Relaxed point defects in BiIn2O2F5 (Pnma)

Each is one defect in a periodic cell, named by the atoms that it adds and removes. Nearby atoms may have rearranged, and its site needn't be the most stable one. Unless it was free, the lattice is the bulk crystal's, which may come from another functional.

One interstitial H atom (Bi16F80HIn32O32, charge +1), loosely relaxed in r2SCAN+rVV10:
161
Lattice="-6.1709 0 9.736 -6.1709 0 -9.736 0 -18.1317 0" pbc="T T T"
O -5.499 -0.506 -8.639
F -6.443 -15.828 -8.204
F -6.395 -11.335 -8.129
Bi -5.876 -4.564 -7.41
Bi -6.486 -13.581 -7.211
F -8.018 -4.535 -6.794
F -5.947 -6.795 -6.485
F -5.915 -2.286 -6.43
O -6.859 -17.534 -5.891
O -6.973 -9.727 -5.763
F -5.24 -14.959 -5.683
F -5.285 -12.304 -5.59
F -4.924 -4.547 -5.385
Bi -3.402 -13.585 -5.004
In -5.135 -10.261 -4.872
In -7.214 -7.87 -4.873
In -7.255 -1.186 -4.889
In -5.241 -16.869 -4.753
Bi -8.958 -4.537 -4.762
F -7.406 -13.595 -4.343
F -7.075 -5.826 -4.152
F -3.311 -11.339 -4.068
F -7.113 -3.205 -4.118
F -9.495 -15.842 -3.992
F -3.404 -15.813 -3.994
F -9.475 -11.334 -4.044
O -5.379 -8.409 -3.977
O -5.492 -0.589 -3.874
O -2.506 -0.431 -3.726
O -8.533 -0.592 -3.395
F -6.458 -15.823 -3.256
O -8.463 -8.39 -3.325
O -2.292 -8.394 -3.329
F -6.411 -11.342 -3.25
F -10.173 -5.831 -3.162
F -4 -5.831 -3.172
F -10.19 -3.209 -3.199
F -3.999 -3.201 -3.222
F -4.378 -13.554 -2.988
Bi -5.871 -4.532 -2.559
In -2.023 -16.928 -2.477
In -2.05 -10.257 -2.454
In -4.132 -1.203 -2.467
In -8.242 -16.924 -2.403
In -8.218 -10.248 -2.445
In -10.301 -7.869 -2.426
In -4.134 -7.87 -2.432
In -10.304 -1.199 -2.414
Bi -6.494 -13.556 -2.294
F -1.844 -4.576 -1.936
F -8.009 -4.544 -1.925
F -8.361 -14.9 -1.658
F -2.153 -14.929 -1.681
F -8.379 -12.279 -1.682
F -2.194 -12.301 -1.73
F -5.951 -6.782 -1.627
F -5.92 -2.271 -1.569
O -3.791 -17.543 -1.503
O -10.045 -9.717 -1.531
O -3.876 -9.722 -1.539
O -10.003 -17.53 -1.439
O -0.708 -17.587 -1.046
F -2.785 -2.239 -0.97
O -6.938 -17.477 -0.912
O -6.954 -9.727 -0.906
O -0.792 -9.728 -0.913
F -9.015 -2.278 -0.855
F -11.403 -14.908 -0.761
F -5.215 -14.926 -0.796
F -9.036 -6.787 -0.821
F -2.875 -6.782 -0.82
F -11.423 -12.293 -0.732
F -5.255 -12.295 -0.716
F -11.099 -4.576 -0.507
F -4.935 -4.545 -0.518
Bi -9.561 -13.563 -0.09
Bi -3.386 -13.592 -0.117
In -11.321 -16.916 -0.007
In -5.094 -16.946 -0.025
In -11.305 -10.252 0.002
In -5.122 -10.252 0.01
In -7.211 -7.876 -0.016
In -1.052 -7.878 -0.018
In -7.232 -1.194 -0.02
In -1.036 -1.202 0.014
Bi -8.949 -4.555 0.108
Bi -2.787 -4.551 0.093
F -7.405 -13.588 0.513
F -1.234 -13.564 0.488
F -7.078 -5.837 0.712
F -0.932 -5.836 0.723
F -3.323 -15.858 0.847
F -9.484 -11.344 0.818
F -3.305 -11.343 0.818
F -7.109 -3.2 0.765
F -0.926 -3.215 0.757
O -11.556 -8.395 0.887
O -5.377 -8.397 0.892
F -9.538 -15.906 0.963
O -5.475 -0.586 0.99
O -2.389 -0.596 1.426
O -8.464 -8.412 1.526
O -2.297 -8.412 1.525
O -8.585 -0.586 1.451
F -6.349 -15.815 1.555
F -6.392 -11.336 1.615
F -10.207 -3.216 1.648
F -10.155 -5.833 1.719
F -3.969 -5.835 1.69
F -4.012 -3.201 1.652
F -4.328 -13.586 1.918
F -10.493 -13.578 1.952
In -8.091 -16.934 2.336
Bi -5.853 -4.553 2.301
In -2.031 -16.937 2.405
In -8.211 -10.259 2.43
In -2.047 -10.26 2.426
In -10.297 -7.878 2.429
In -4.124 -7.873 2.437
In -10.315 -1.232 2.446
In -4.143 -1.189 2.437
Bi -6.464 -13.583 2.554
F -7.993 -4.56 2.937
F -8.352 -12.306 3.144
F -8.307 -14.976 3.199
F -2.153 -14.923 3.19
F -2.175 -12.299 3.159
F -5.933 -6.792 3.249
O -10.057 -9.734 3.315
O -3.884 -9.731 3.322
F -5.918 -2.312 3.287
O -3.761 -17.555 3.454
O -9.811 -17.678 3.73
O -6.829 -17.573 3.816
O -6.968 -9.733 3.98
F -9.026 -6.799 4.042
F -2.858 -6.792 4.037
F -8.992 -2.303 3.961
F -2.854 -2.281 4.003
F -5.23 -14.923 4.108
F -5.255 -12.302 4.149
F -4.932 -4.539 4.344
H -9.326 -18.025 4.558
Bi -3.379 -13.595 4.765
In -7.144 -1.238 4.821
In -5.102 -16.936 4.881
In -5.126 -10.261 4.872
In -7.205 -7.874 4.864
Bi -8.95 -4.569 4.963
F -7.433 -13.585 5.374
F -7.062 -5.829 5.58
F -7.135 -3.191 5.674
O -5.375 -8.409 5.766
O -5.47 -0.59 5.882
F -6.424 -15.85 6.407
F -6.398 -11.348 6.479
F -4.339 -13.576 6.782
Bi -5.863 -4.552 7.202
Bi -6.481 -13.58 7.402
F -5.958 -6.788 8.114
F -5.895 -2.283 8.211

One interstitial H atom (Bi16F80HIn32O32, charge -1), loosely relaxed in r2SCAN+rVV10:
161
Lattice="-6.1709 0 9.736 -6.1709 0 -9.736 0 -18.1317 0" pbc="T T T"
F -6.413 -15.865 -8.16
F -6.37 -11.347 -8.098
Bi -5.901 -4.517 -7.424
Bi -6.473 -13.589 -7.19
F -6.052 -6.725 -6.486
F -5.961 -2.247 -6.464
O -6.956 -17.469 -5.789
O -6.992 -9.706 -5.73
F -5.26 -14.909 -5.609
F -5.276 -12.299 -5.603
F -4.94 -4.51 -5.384
Bi -3.389 -13.591 -5.001
In -5.133 -16.934 -4.861
In -5.115 -10.253 -4.89
In -7.226 -1.185 -4.892
In -7.234 -7.867 -4.789
Bi -8.988 -4.553 -4.794
F -7.404 -13.601 -4.369
F -9.469 -11.324 -4.071
F -3.295 -11.343 -4.067
O -5.275 -8.324 -4.106
F -7.097 -5.789 -4.132
F -7.125 -3.212 -4.141
F -9.472 -15.859 -4.03
F -3.312 -15.861 -4.039
O -5.397 -0.652 -3.966
O -8.479 -0.647 -3.357
O -2.303 -0.636 -3.362
F -6.399 -15.864 -3.28
O -2.233 -8.398 -3.271
F -6.391 -11.335 -3.241
F -10.169 -5.819 -3.178
F -3.958 -5.778 -3.191
F -10.174 -3.223 -3.194
F -3.97 -3.193 -3.208
F -4.331 -13.611 -2.964
O -8.277 -8.293 -3.028
Bi -5.868 -4.48 -2.584
In -8.217 -16.935 -2.454
In -2.046 -16.922 -2.457
In -4.09 -7.837 -2.474
In -8.253 -10.318 -2.417
In -2.087 -10.28 -2.4
In -10.297 -7.867 -2.41
In -10.294 -1.196 -2.429
In -4.123 -1.177 -2.439
Bi -6.464 -13.596 -2.326
F -7.979 -4.542 -1.872
F -1.84 -4.502 -1.918
F -8.332 -14.925 -1.675
F -2.162 -14.905 -1.691
F -8.395 -12.37 -1.739
F -2.202 -12.323 -1.703
F -5.929 -6.742 -1.723
O -10.094 -9.748 -1.554
O -3.965 -9.723 -1.587
F -5.931 -2.253 -1.612
O -10.04 -17.478 -1.529
O -3.871 -17.463 -1.536
O -6.951 -17.481 -0.931
O -0.789 -17.48 -0.929
O -0.828 -9.754 -0.856
F -9.033 -2.257 -0.853
F -2.87 -2.25 -0.854
F -11.44 -14.911 -0.754
F -5.246 -12.31 -0.751
F -2.881 -6.756 -0.832
F -9.144 -6.744 -0.774
F -5.264 -14.903 -0.733
F -11.428 -12.315 -0.738
O -7.12 -9.898 -0.717
F -11.114 -4.523 -0.489
F -4.95 -4.532 -0.522
In -7.231 -7.861 -0.323
Bi -9.559 -13.618 -0.111
Bi -3.388 -13.584 -0.096
In -11.311 -16.939 -0.006
In -5.132 -16.935 -0.002
In -11.323 -10.272 0.019
In -5.151 -10.254 0.021
In -1.039 -7.863 -0.015
In -7.223 -1.184 -0.02
In -1.057 -1.188 -0.021
Bi -8.965 -4.54 0.146
Bi -2.797 -4.542 0.104
F -7.415 -13.583 0.513
F -1.234 -13.581 0.504
F -7.094 -5.852 0.673
F -0.914 -5.815 0.716
F -7.084 -3.214 0.702
F -0.933 -3.215 0.711
F -9.506 -15.872 0.842
F -3.327 -15.874 0.848
F -3.293 -11.359 0.79
F -9.448 -11.34 0.805
O -5.471 -8.35 0.819
O -11.52 -8.383 0.889
O -11.573 -0.65 0.903
O -5.397 -0.648 0.905
O -2.329 -8.395 1.499
O -8.484 -0.649 1.513
O -2.313 -0.647 1.513
F -6.416 -15.878 1.575
O -8.364 -8.176 1.589
F -6.324 -11.398 1.661
F -10.205 -5.828 1.74
F -4.004 -5.827 1.712
F -10.193 -3.211 1.714
F -4.017 -3.214 1.675
F -10.485 -13.583 1.943
F -4.309 -13.595 1.954
H -7.717 -7.71 2.135
Bi -5.88 -4.533 2.265
In -8.216 -16.94 2.424
In -2.049 -16.934 2.416
In -8.188 -10.272 2.354
In -2.042 -10.236 2.422
In -4.187 -7.891 2.379
In -10.311 -1.182 2.435
In -4.137 -1.189 2.437
Bi -6.467 -13.605 2.551
In -10.434 -7.846 2.553
F -8.043 -4.532 2.872
F -1.889 -4.529 2.9
F -8.36 -14.909 3.153
F -2.174 -14.903 3.164
F -8.313 -12.296 3.188
F -2.165 -12.292 3.162
O -10.031 -9.75 3.244
F -6.07 -6.773 3.19
O -10.039 -17.478 3.348
O -3.866 -17.48 3.348
O -3.909 -9.744 3.278
F -5.951 -2.265 3.263
O -6.949 -9.627 3.867
O -6.947 -17.471 3.952
F -9.033 -6.792 4.045
F -9.014 -2.256 4.011
F -2.868 -2.255 4.008
F -5.239 -14.912 4.14
F -2.887 -6.811 4.093
F -5.285 -12.32 4.154
F -4.955 -4.557 4.309
Bi -3.38 -13.586 4.744
In -5.162 -10.265 4.831
In -5.121 -16.935 4.881
In -7.176 -7.852 4.928
Bi -8.955 -4.507 4.948
In -7.206 -1.187 4.853
F -7.419 -13.629 5.369
F -7.087 -5.802 5.616
F -7.083 -3.214 5.605
O -5.297 -8.384 5.716
O -5.387 -0.65 5.779
F -6.394 -15.86 6.462
F -6.432 -11.33 6.452
F -4.337 -13.607 6.773
Bi -5.87 -4.521 7.204
Bi -6.476 -13.591 7.404
F -5.972 -6.778 8.106
F -5.936 -2.262 8.137

One interstitial H atom (Bi16F80HIn32O32, atomic moments summing to 0.8 μB), loosely relaxed in r2SCAN+rVV10:
161
Lattice="-6.1709 0 9.736 -6.1709 0 -9.736 0 -18.1317 0" pbc="T T T"
O -5.488 -0.532 -8.656
F -6.427 -15.808 -8.192
F -6.391 -11.322 -8.134
Bi -5.881 -4.554 -7.414
Bi -6.483 -13.582 -7.211
F -8.023 -4.554 -6.796
F -5.953 -6.806 -6.483
F -5.932 -2.312 -6.436
O -6.865 -17.526 -5.892
O -6.969 -9.726 -5.767
F -5.243 -14.94 -5.684
F -5.283 -12.299 -5.589
F -4.929 -4.564 -5.383
Bi -3.397 -13.589 -5.004
In -5.133 -10.26 -4.87
In -7.215 -7.871 -4.876
In -7.26 -1.187 -4.896
In -5.245 -16.865 -4.751
Bi -8.963 -4.533 -4.761
F -7.404 -13.573 -4.344
F -7.078 -5.831 -4.153
F -3.306 -11.323 -4.063
F -7.113 -3.216 -4.111
F -9.481 -15.818 -4.001
F -3.389 -15.792 -4.005
F -9.471 -11.32 -4.04
O -5.379 -8.407 -3.979
O -5.497 -0.592 -3.874
O -2.497 -0.46 -3.715
O -8.539 -0.601 -3.4
F -6.449 -15.794 -3.258
F -6.407 -11.325 -3.251
O -8.463 -8.391 -3.328
O -2.293 -8.396 -3.332
F -10.173 -5.835 -3.159
F -4.001 -5.834 -3.17
F -10.191 -3.222 -3.202
F -4.006 -3.21 -3.226
F -4.375 -13.539 -2.988
Bi -5.876 -4.528 -2.558
In -2.017 -16.936 -2.49
In -2.049 -10.258 -2.453
In -4.137 -1.199 -2.463
In -8.232 -16.93 -2.413
In -8.218 -10.248 -2.444
In -10.301 -7.87 -2.427
In -4.133 -7.871 -2.433
In -10.307 -1.201 -2.406
Bi -6.491 -13.557 -2.292
F -8.015 -4.561 -1.927
F -1.851 -4.587 -1.94
F -8.358 -14.894 -1.656
F -2.155 -14.918 -1.682
F -8.379 -12.277 -1.684
F -2.194 -12.298 -1.731
F -5.954 -6.8 -1.621
F -5.936 -2.298 -1.577
O -3.788 -17.533 -1.502
O -10.047 -9.718 -1.532
O -3.878 -9.724 -1.541
O -9.994 -17.525 -1.439
O -0.71 -17.568 -1.038
O -6.928 -17.476 -0.921
O -6.957 -9.73 -0.903
O -0.794 -9.729 -0.91
F -2.807 -2.27 -0.948
F -11.404 -14.9 -0.765
F -5.216 -14.915 -0.801
F -9.041 -6.802 -0.825
F -2.878 -6.797 -0.826
F -9.029 -2.304 -0.846
F -11.419 -12.291 -0.73
F -5.254 -12.29 -0.716
F -11.104 -4.586 -0.503
F -4.939 -4.56 -0.516
Bi -9.558 -13.574 -0.091
Bi -3.383 -13.596 -0.12
In -11.313 -16.922 -0.002
In -5.088 -16.949 -0.02
In -11.304 -10.253 0.002
In -5.122 -10.252 0.01
In -7.212 -7.876 -0.016
In -1.051 -7.876 -0.018
In -7.24 -1.193 -0.022
In -1.043 -1.199 0.002
Bi -8.955 -4.55 0.112
Bi -2.789 -4.541 0.093
F -7.401 -13.574 0.51
F -1.231 -13.552 0.483
F -7.078 -5.841 0.71
F -0.931 -5.838 0.718
F -3.311 -15.83 0.838
F -9.477 -11.331 0.821
F -3.3 -11.326 0.82
F -7.111 -3.213 0.77
F -0.928 -3.222 0.762
F -9.52 -15.876 0.943
O -11.556 -8.397 0.889
O -5.379 -8.398 0.895
O -5.48 -0.593 0.991
O -2.39 -0.603 1.425
O -8.464 -8.407 1.529
O -2.297 -8.408 1.526
O -8.578 -0.599 1.465
F -6.337 -15.794 1.562
F -6.387 -11.324 1.61
F -4.014 -3.212 1.649
F -10.159 -5.838 1.719
F -3.974 -5.839 1.69
F -10.201 -3.23 1.652
F -4.323 -13.566 1.919
F -10.49 -13.561 1.954
In -8.082 -16.935 2.336
Bi -5.859 -4.551 2.299
In -2.032 -16.936 2.395
In -8.211 -10.257 2.426
In -2.046 -10.257 2.423
In -10.299 -7.879 2.432
In -4.125 -7.874 2.439
In -4.146 -1.186 2.439
In -10.318 -1.232 2.46
Bi -6.458 -13.586 2.554
F -7.998 -4.578 2.937
F -8.348 -12.3 3.143
F -8.307 -14.958 3.202
F -2.151 -14.912 3.197
F -2.175 -12.293 3.156
O -10.055 -9.735 3.317
O -3.882 -9.731 3.325
F -5.941 -6.806 3.251
F -5.926 -2.333 3.281
O -3.767 -17.54 3.445
O -9.811 -17.665 3.739
O -6.841 -17.553 3.841
O -6.965 -9.732 3.976
F -9.033 -6.812 4.04
F -2.866 -6.806 4.035
F -9.004 -2.327 3.977
F -2.867 -2.307 4.007
F -5.229 -14.911 4.102
F -5.257 -12.297 4.152
F -4.936 -4.558 4.346
H -9.316 -18.02 4.566
Bi -3.376 -13.599 4.761
In -7.138 -1.244 4.819
In -5.096 -16.935 4.888
In -5.125 -10.26 4.874
In -7.208 -7.875 4.861
Bi -8.955 -4.561 4.967
F -7.427 -13.569 5.373
F -7.065 -5.835 5.58
F -7.126 -3.211 5.671
O -5.375 -8.406 5.764
O -5.458 -0.6 5.878
F -6.407 -15.821 6.421
F -6.393 -11.332 6.476
F -4.333 -13.562 6.784
Bi -5.87 -4.548 7.201
Bi -6.474 -13.584 7.405
F -5.96 -6.802 8.119
F -5.913 -2.307 8.194
